Relaxed structures: Cmcm CaSO4(001) on Pnma Ca2GeO4(101)

4 cells of CaSO4(001) on 1 of Ca2GeO4(101), with [100] along [010]; the film is strained by +1.2% and −2.5% in the plane and −0.1% along its normal. The learned potential PET-MAD placed the film on the substrate, for up to three pairs of terminations. DFT then relaxed up to 6 Å on each side of the interface, with the rest of the substrate held and the rest of the film rigid, and the same atoms of each slab alone.

The interface (56 Ca, 16 Ge, 160 O and 24 S atoms), relaxed in r2SCAN+rVV10:
256
Lattice="6.7692 0 0 0 12.5038 0 0 0 53.76" pbc="T T F"
Ca 0.317 3.781 7.134
Ca 6.438 10.451 7.138
O 0.238 0.034 7.422
O 1.692 5.325 7.502
O 3.221 12.416 7.45
O 5.295 4.866 7.894
Ca 5.001 0.869 8.346
O 1.434 10.27 8.341
Ge 1.763 12.03 8.282
Ca 5.067 7.015 8.53
O 5.119 9.332 8.476
O 6.488 2.696 8.96
O 3.725 2.652 9.086
Ge 1.704 5.987 9.083
Ge 5.055 3.749 9.261
O 0.319 7.033 9.486
O 3.089 7.004 9.513
O 1.719 0.126 9.967
Ge 5.06 10.134 10.032
O 5.105 11.913 9.995
Ca 1.73 2.524 10.237
Ca 1.669 8.889 10.195
O 1.684 4.824 10.437
O 5.083 4.58 10.809
O 3.642 9.83 11.026
O 6.456 9.801 11.066
Ca 0.021 5.94 11.609
Ca 3.361 5.926 11.619
Ca 0.037 12.137 11.556
Ca 3.379 12.167 11.564
O 0.294 1.977 12.147
O 3.098 1.984 12.165
O 1.693 7.415 12.257
O 5.077 7.034 12.727
Ca 5.077 3.026 12.87
Ca 5.077 9.312 12.946
O 5.077 11.733 13.14
Ge 1.692 1.611 13.172
O 1.692 12.327 13.17
O 3.677 4.853 13.71
O 6.477 4.853 13.71
Ge 1.692 8.164 13.826
Ge 5.077 5.876 14.088
O 0.292 9.187 14.204
O 3.092 9.187 14.204
O 5.077 1.713 14.745
Ge 5.077 12.43 14.742
O 1.692 2.307 14.774
Ca 1.692 4.728 14.968
Ca 1.692 11.014 15.045
O 1.692 7.006 15.187
O 5.077 6.643 15.658
O 3.677 12.053 15.766
O 6.477 12.053 15.766
Ca 0 1.865 16.335
Ca 3.385 1.865 16.335
Ca 0 8.117 16.335
Ca 3.385 8.117 16.335
O 0.292 4.18 16.904
O 3.092 4.18 16.904
O 1.692 9.591 17.012
O 5.077 9.228 17.483
Ca 5.077 5.219 17.625
Ca 5.077 11.506 17.702
O 5.077 1.423 17.896
O 1.692 2.017 17.925
Ge 1.692 3.804 17.927
O 3.677 7.047 18.466
O 6.477 7.047 18.466
Ge 1.692 10.358 18.582
Ge 5.077 8.069 18.844
O 0.292 11.38 18.96
O 3.092 11.38 18.96
Ge 5.077 2.119 19.498
O 5.077 3.906 19.5
O 1.692 4.5 19.53
Ca 1.692 6.921 19.724
Ca 1.692 0.704 19.8
O 1.692 9.199 19.942
O 5.073 8.895 20.383
O 3.688 1.71 20.515
O 6.477 1.712 20.498
Ca 0.012 4.041 21.076
Ca 3.374 4.033 21.101
Ca 3.365 10.306 21.137
Ca 6.751 10.349 21.099
O 3.083 6.332 21.591
O 0.333 6.367 21.567
O 1.683 11.768 21.808
Ca 5.108 7.286 22.172
Ca 5.135 1.188 22.439
O 5.091 3.516 22.576
O 4.982 11.34 22.634
O 1.666 4.259 22.687
Ge 1.686 6.041 22.656
O 6.519 9.09 23.096
O 3.669 8.964 23.171
Ge 1.672 0.073 23.386
O 0.339 1.151 23.621
O 3.111 1.112 23.734
Ge 5.078 9.898 23.686
O 5.22 5.986 23.953
Ge 5.183 4.245 24.166
O 1.791 6.82 24.214
Ca 1.636 9.136 24.314
Ca 1.682 2.964 24.501
O 1.908 11.356 24.648
O 3.725 4.069 25.194
O 6.386 3.619 25.252
Ca 3.626 6.343 25.348
Ca 3.898 12.163 25.27
O 4.997 10.17 25.403
O 1.587 9.121 26.751
O 1.67 2.887 26.909
O 5.378 6.044 26.934
O 5.562 12.375 26.885
Ca 5.162 3.73 27.143
O 3.887 1.439 27.549
O 3.844 7.761 27.537
O 2.995 10.954 27.587
Ca 5.236 10.114 27.69
O 2.857 4.853 27.767
S 1.82 10.08 27.861
S 5.134 0.747 27.996
S 1.752 3.881 28.001
S 5.052 7 28.003
O 0.671 10.991 28.037
Ca 1.623 0.829 28.091
O 0.525 4.692 28.113
Ca 1.574 7 28.113
O 6.176 7.973 28.117
O 6.18 1.761 28.229
O 2.014 9.27 29.083
O 1.98 3.077 29.222
O 4.904 12.423 29.181
O 4.81 6.343 29.269
O 1.725 0.469 30.288
O 5.06 3.627 30.266
O 1.703 6.73 30.301
O 5.071 9.867 30.256
O 6.278 1.86 31.445
S 5.086 2.753 31.439
O 6.28 8.117 31.446
S 5.088 8.997 31.45
O 3.913 1.839 31.479
Ca 1.716 2.726 31.493
O 0.521 4.964 31.482
O 2.885 4.967 31.496
S 1.704 5.843 31.49
Ca 5.084 5.813 31.482
O 3.906 8.106 31.485
Ca 1.721 8.975 31.469
O 0.524 11.22 31.465
O 2.89 11.214 31.493
S 1.71 12.099 31.483
Ca 5.087 12.111 31.489
O 1.706 0.492 32.65
O 5.09 3.618 32.65
O 1.706 6.744 32.65
O 5.09 9.87 32.65
O 1.722 3.078 33.785
O 5.106 6.204 33.785
O 1.722 9.33 33.785
O 5.106 12.456 33.785
S 5.116 0.845 34.96
Ca 1.735 0.857 34.959
O 3.941 1.737 34.96
O 6.296 1.735 34.959
S 1.732 3.971 34.96
Ca 5.12 3.983 34.959
O 0.557 4.863 34.96
O 2.912 4.861 34.959
Ca 1.735 7.108 34.959
S 5.116 7.097 34.96
O 3.941 7.989 34.96
O 6.296 7.987 34.959
S 1.732 10.223 34.96
Ca 5.12 10.234 34.959
O 0.557 11.115 34.96
O 2.912 11.113 34.959
O 1.721 3.078 36.136
O 5.106 6.204 36.136
O 1.721 9.329 36.136
O 5.106 12.455 36.136
O 1.705 0.489 37.267
O 5.089 3.615 37.267
O 1.705 6.741 37.267
O 5.089 9.867 37.267
O 3.901 1.831 38.445
O 6.256 1.835 38.446
Ca 1.693 2.71 38.445
S 5.08 2.723 38.444
O 0.517 4.957 38.445
O 2.872 4.961 38.446
S 1.695 5.849 38.444
Ca 5.078 5.836 38.445
O 3.901 8.083 38.445
O 6.256 8.086 38.446
Ca 1.693 8.962 38.445
S 5.08 8.975 38.444
O 0.517 11.209 38.445
O 2.872 11.213 38.446
S 1.695 12.101 38.444
Ca 5.078 12.088 38.445
O 1.706 0.492 39.618
O 5.09 3.618 39.618
O 1.706 6.744 39.618
O 5.09 9.87 39.618
O 1.722 3.078 40.753
O 5.106 6.204 40.753
O 1.722 9.33 40.753
O 5.106 12.456 40.753
Ca 1.719 0.842 41.938
S 5.103 0.84 41.931
O 3.919 1.721 41.926
O 6.286 1.723 41.926
S 1.719 3.966 41.931
Ca 5.103 3.968 41.938
O 0.534 4.847 41.926
O 2.901 4.849 41.926
Ca 1.719 7.094 41.938
S 5.103 7.092 41.931
O 3.919 7.973 41.926
O 6.286 7.975 41.926
S 1.719 10.218 41.931
Ca 5.103 10.22 41.938
O 0.534 11.099 41.926
O 2.901 11.101 41.926
O 1.72 3.09 43.121
O 5.104 6.216 43.121
O 1.72 9.342 43.121
O 5.104 12.468 43.121
O 1.714 0.482 44.226
O 5.099 3.608 44.226
O 1.714 6.734 44.226
O 5.099 9.86 44.226
Ca 1.719 2.72 45.388
Ca 5.103 5.846 45.388
Ca 1.719 8.972 45.388
Ca 5.103 12.098 45.388
O 3.925 1.882 45.489
O 6.282 1.888 45.489
S 5.101 2.793 45.472
O 0.54 5.008 45.489
O 2.897 5.014 45.489
S 1.717 5.919 45.472
O 3.925 8.134 45.489
O 6.282 8.14 45.489
S 5.101 9.045 45.472
O 0.54 11.26 45.489
O 2.897 11.266 45.489
S 1.717 12.171 45.472
O 1.715 0.589 46.604
O 5.099 3.715 46.604
O 1.715 6.841 46.604
O 5.099 9.967 46.604

The strained slab of Cmcm CaSO4(001) alone (24 Ca, 96 O and 24 S atoms), relaxed in r2SCAN+rVV10:
144
Lattice="6.7692 0 0 0 12.5038 0 0 0 33.6" pbc="T T F"
O 1.733 2.985 6.897
O 5.117 6.111 6.897
O 1.732 9.237 6.897
O 5.117 12.363 6.896
S 5.117 0.777 8.031
O 3.938 1.686 8.017
O 6.295 1.686 8.017
S 1.732 3.903 8.031
O 0.553 4.812 8.016
O 2.911 4.812 8.016
S 5.117 7.029 8.031
O 3.938 7.938 8.016
O 6.296 7.939 8.016
S 1.732 10.155 8.031
O 0.553 11.064 8.016
O 2.911 11.064 8.016
Ca 1.732 0.851 8.117
Ca 5.117 3.977 8.117
Ca 1.732 7.103 8.117
Ca 5.117 10.229 8.117
O 1.732 3.086 9.275
O 5.116 6.212 9.275
O 1.732 9.338 9.275
O 5.116 12.464 9.275
O 1.728 0.498 10.381
O 5.112 3.624 10.381
O 1.728 6.75 10.381
O 5.112 9.876 10.381
O 3.929 1.861 11.572
O 6.298 1.863 11.572
Ca 1.729 2.744 11.567
S 5.113 2.745 11.57
O 0.544 4.987 11.572
O 2.913 4.989 11.572
S 1.728 5.871 11.57
Ca 5.114 5.87 11.567
O 3.929 8.113 11.573
O 6.298 8.115 11.572
Ca 1.729 8.996 11.567
S 5.113 8.997 11.57
O 0.544 11.239 11.572
O 2.913 11.241 11.572
S 1.728 12.123 11.57
Ca 5.114 12.122 11.567
O 1.727 0.507 12.748
O 5.111 3.633 12.748
O 1.727 6.759 12.748
O 5.111 9.885 12.748
O 1.743 3.093 13.882
O 5.128 6.219 13.882
O 1.743 9.345 13.882
O 5.128 12.471 13.882
Ca 1.756 0.871 15.057
S 5.138 0.86 15.058
O 3.963 1.752 15.058
O 6.317 1.75 15.056
S 1.753 3.986 15.058
Ca 5.141 3.997 15.057
O 0.578 4.878 15.058
O 2.933 4.876 15.056
Ca 1.756 7.123 15.057
S 5.138 7.112 15.058
O 3.963 8.004 15.058
O 6.317 8.002 15.056
S 1.753 10.238 15.058
Ca 5.141 10.249 15.057
O 0.578 11.13 15.058
O 2.933 11.128 15.056
O 1.742 3.093 16.233
O 5.127 6.218 16.233
O 1.742 9.344 16.233
O 5.127 12.47 16.233
O 1.726 0.504 17.365
O 5.111 3.63 17.365
O 1.726 6.756 17.365
O 5.111 9.882 17.365
O 3.922 1.846 18.543
O 6.277 1.849 18.543
Ca 1.714 2.725 18.542
S 5.101 2.738 18.542
O 0.538 4.972 18.543
O 2.893 4.976 18.543
S 1.716 5.864 18.542
Ca 5.099 5.851 18.542
O 3.922 8.098 18.543
O 6.277 8.101 18.543
Ca 1.714 8.977 18.542
S 5.101 8.99 18.542
O 0.538 11.224 18.543
O 2.893 11.227 18.543
S 1.716 12.116 18.542
Ca 5.099 12.103 18.542
O 1.727 0.507 19.716
O 5.111 3.633 19.716
O 1.727 6.759 19.716
O 5.111 9.885 19.716
O 1.743 3.093 20.85
O 5.128 6.219 20.85
O 1.743 9.345 20.85
O 5.128 12.471 20.85
Ca 1.74 0.857 22.036
S 5.125 0.855 22.029
O 3.94 1.736 22.024
O 6.307 1.738 22.024
S 1.74 3.981 22.029
Ca 5.124 3.983 22.036
O 0.555 4.862 22.024
O 2.923 4.864 22.024
Ca 1.74 7.109 22.036
S 5.125 7.107 22.029
O 3.94 7.988 22.024
O 6.307 7.99 22.024
S 1.74 10.233 22.029
Ca 5.124 10.235 22.036
O 0.555 11.114 22.024
O 2.923 11.116 22.024
O 1.741 3.105 23.219
O 5.125 6.231 23.219
O 1.741 9.357 23.219
O 5.125 12.483 23.219
O 1.736 0.497 24.323
O 5.12 3.623 24.323
O 1.736 6.749 24.323
O 5.12 9.875 24.323
Ca 1.74 2.735 25.485
Ca 5.124 5.861 25.485
Ca 1.74 8.987 25.485
Ca 5.124 12.113 25.485
O 3.946 1.897 25.586
O 6.303 1.903 25.587
S 5.122 2.808 25.57
O 0.561 5.023 25.586
O 2.919 5.029 25.587
S 1.738 5.934 25.57
O 3.946 8.149 25.586
O 6.303 8.155 25.587
S 5.122 9.06 25.57
O 0.561 11.275 25.586
O 2.919 11.281 25.587
S 1.738 12.186 25.57
O 1.736 0.604 26.702
O 5.121 3.729 26.702
O 1.736 6.856 26.702
O 5.121 9.982 26.702
